Relaxed surfaces of Cs3SI (P4/nmm)

Miller indices refer to the conventional cell with roughly a = 6.0 Å, c = 12.8 Å. A slab's termination, or an adsorbate's site, needn't be the most stable one. Unless it was free, the lattice is the bulk crystal's, which may come from another functional.

A (101) slab (18 Cs, 6 I and 6 S atoms), relaxed in r2SCAN:
30
Lattice="6.0475 0 0 0 14.2787 0 0 0 32.139" pbc="T T F"
I 0 4.06 8.232
Cs 3.024 1.801 8.261
Cs 0 11.508 9.538
Cs 3.024 6.818 9.689
S 3.024 13.327 10.307
Cs 0 1.133 10.901
S 0 8.554 11.269
I 3.024 3.578 11.73
Cs 3.024 10.222 12.145
Cs 0 5.539 12.901
Cs 3.024 13.984 13.743
I 0 1.821 14.56
Cs 0 9.177 14.78
Cs 3.024 4.193 15.558
S 3.024 10.954 15.652
S 0 6.078 16.487
Cs 0 12.839 16.58
Cs 3.024 7.854 17.359
I 3.024 0.932 17.579
Cs 0 3.047 18.396
Cs 3.024 11.492 19.238
Cs 0 6.809 19.994
I 0 13.454 20.409
S 3.024 8.477 20.87
Cs 3.024 1.62 21.238
S 0 3.705 21.832
Cs 0 10.213 22.45
Cs 3.024 5.523 22.601
Cs 0 0.952 23.878
I 3.024 12.972 23.907

A (101) slab (18 Cs, 6 I and 6 S atoms), relaxed in r2SCAN:
30
Lattice="6.0475 0 0 0 14.2787 0 0 0 33.491" pbc="T T F"
Cs 3.024 7.019 7.968
S 0 8.379 9.452
I 3.024 3.63 9.569
Cs 3.024 10.127 10.166
Cs 0 5.347 10.974
Cs 3.024 14.243 11.654
I 0 1.829 12.471
Cs 0 9.08 12.831
Cs 3.024 4.216 13.488
S 3.024 10.995 13.478
Cs 0 12.822 14.355
S 0 6.028 14.623
I 3.024 0.934 15.42
Cs 3.024 7.84 15.386
Cs 0 2.943 16.38
Cs 3.024 11.527 17.111
Cs 0 6.631 18.105
I 0 13.537 18.071
S 3.024 8.442 18.868
Cs 3.024 1.648 19.136
S 0 3.475 20.013
Cs 0 10.254 20.003
Cs 3.024 5.39 20.66
I 3.024 12.641 21.02
Cs 0 0.227 21.837
Cs 3.024 9.123 22.517
Cs 0 4.343 23.325
I 0 10.84 23.922
S 3.024 6.091 24.039
Cs 0 7.451 25.523

A (201) slab (24 Cs, 8 I and 8 S atoms), relaxed in r2SCAN with the first 14 atoms held:
40
Lattice="6.0475 0 0 0 26.567 0 0 0 29.2664" pbc="T T F"
S 0 22.587 12.713
Cs 0 11.219 13.161
Cs 3.024 24.502 13.161
S 3.024 13.134 13.609
Cs 3.024 1.861 14.079
Cs 0 15.145 14.079
I 0 4.042 14.589
I 3.024 17.707 14.678
Cs 3.024 6.604 15.188
Cs 0 19.888 15.188
S 0 8.615 15.658
Cs 3.024 10.53 16.105
Cs 0 23.814 16.105
S 3.024 25.729 16.553
I 0 4.918 7.88
Cs 3.024 2.735 8.291
Cs 3.024 7.749 8.701
S 0 9.738 10.093
Cs 3.024 11.397 10.387
Cs 0 25.09 10.416
S 3.024 0.511 10.828
Cs 0 2.618 11.071
I 0 17.842 11.11
Cs 3.024 15.727 11.376
I 3.024 5.111 11.497
Cs 3.024 20.63 11.852
Cs 0 7.231 12.253
Cs 3.024 14.518 17.014
Cs 0 1.119 17.414
I 0 16.638 17.769
Cs 0 6.022 17.89
I 3.024 3.907 18.157
Cs 3.024 19.131 18.195
S 0 21.238 18.439
Cs 0 10.352 18.879
Cs 3.024 23.225 18.85
S 3.024 12.011 19.173
Cs 0 14 20.565
Cs 0 19.014 20.975
I 3.024 16.83 21.386

A (102) slab (18 Cs, 6 I and 6 S atoms), relaxed in r2SCAN with the first 10 atoms held:
30
Lattice="6.0475 0 0 0 17.7087 0 0 0 28.5132" pbc="T T F"
Cs 3.024 0.307 12.607
Cs 0 5.317 13.152
I 3.024 14.315 13.286
Cs 3.024 10.327 13.697
S 0 1.816 14.018
S 3.024 6.754 14.495
Cs 0 15.951 14.816
I 0 11.964 15.227
Cs 3.024 3.252 15.361
Cs 0 8.262 15.906
Cs 3.024 4.9 8.061
I 3.024 1.228 8.631
Cs 0 9.321 8.92
Cs 3.024 14.329 9.368
S 0 5.936 9.673
S 3.024 10.798 10.227
Cs 0 2.346 10.431
I 0 16.115 10.631
Cs 3.024 7.335 11.082
Cs 0 12.425 11.517
Cs 3.024 13.853 16.996
Cs 0 1.234 17.431
I 3.024 10.163 17.882
Cs 3.024 6.223 18.082
S 0 15.48 18.286
S 3.024 2.634 18.841
Cs 0 11.95 19.146
Cs 3.024 16.957 19.593
I 0 7.341 19.883
Cs 0 3.67 20.452
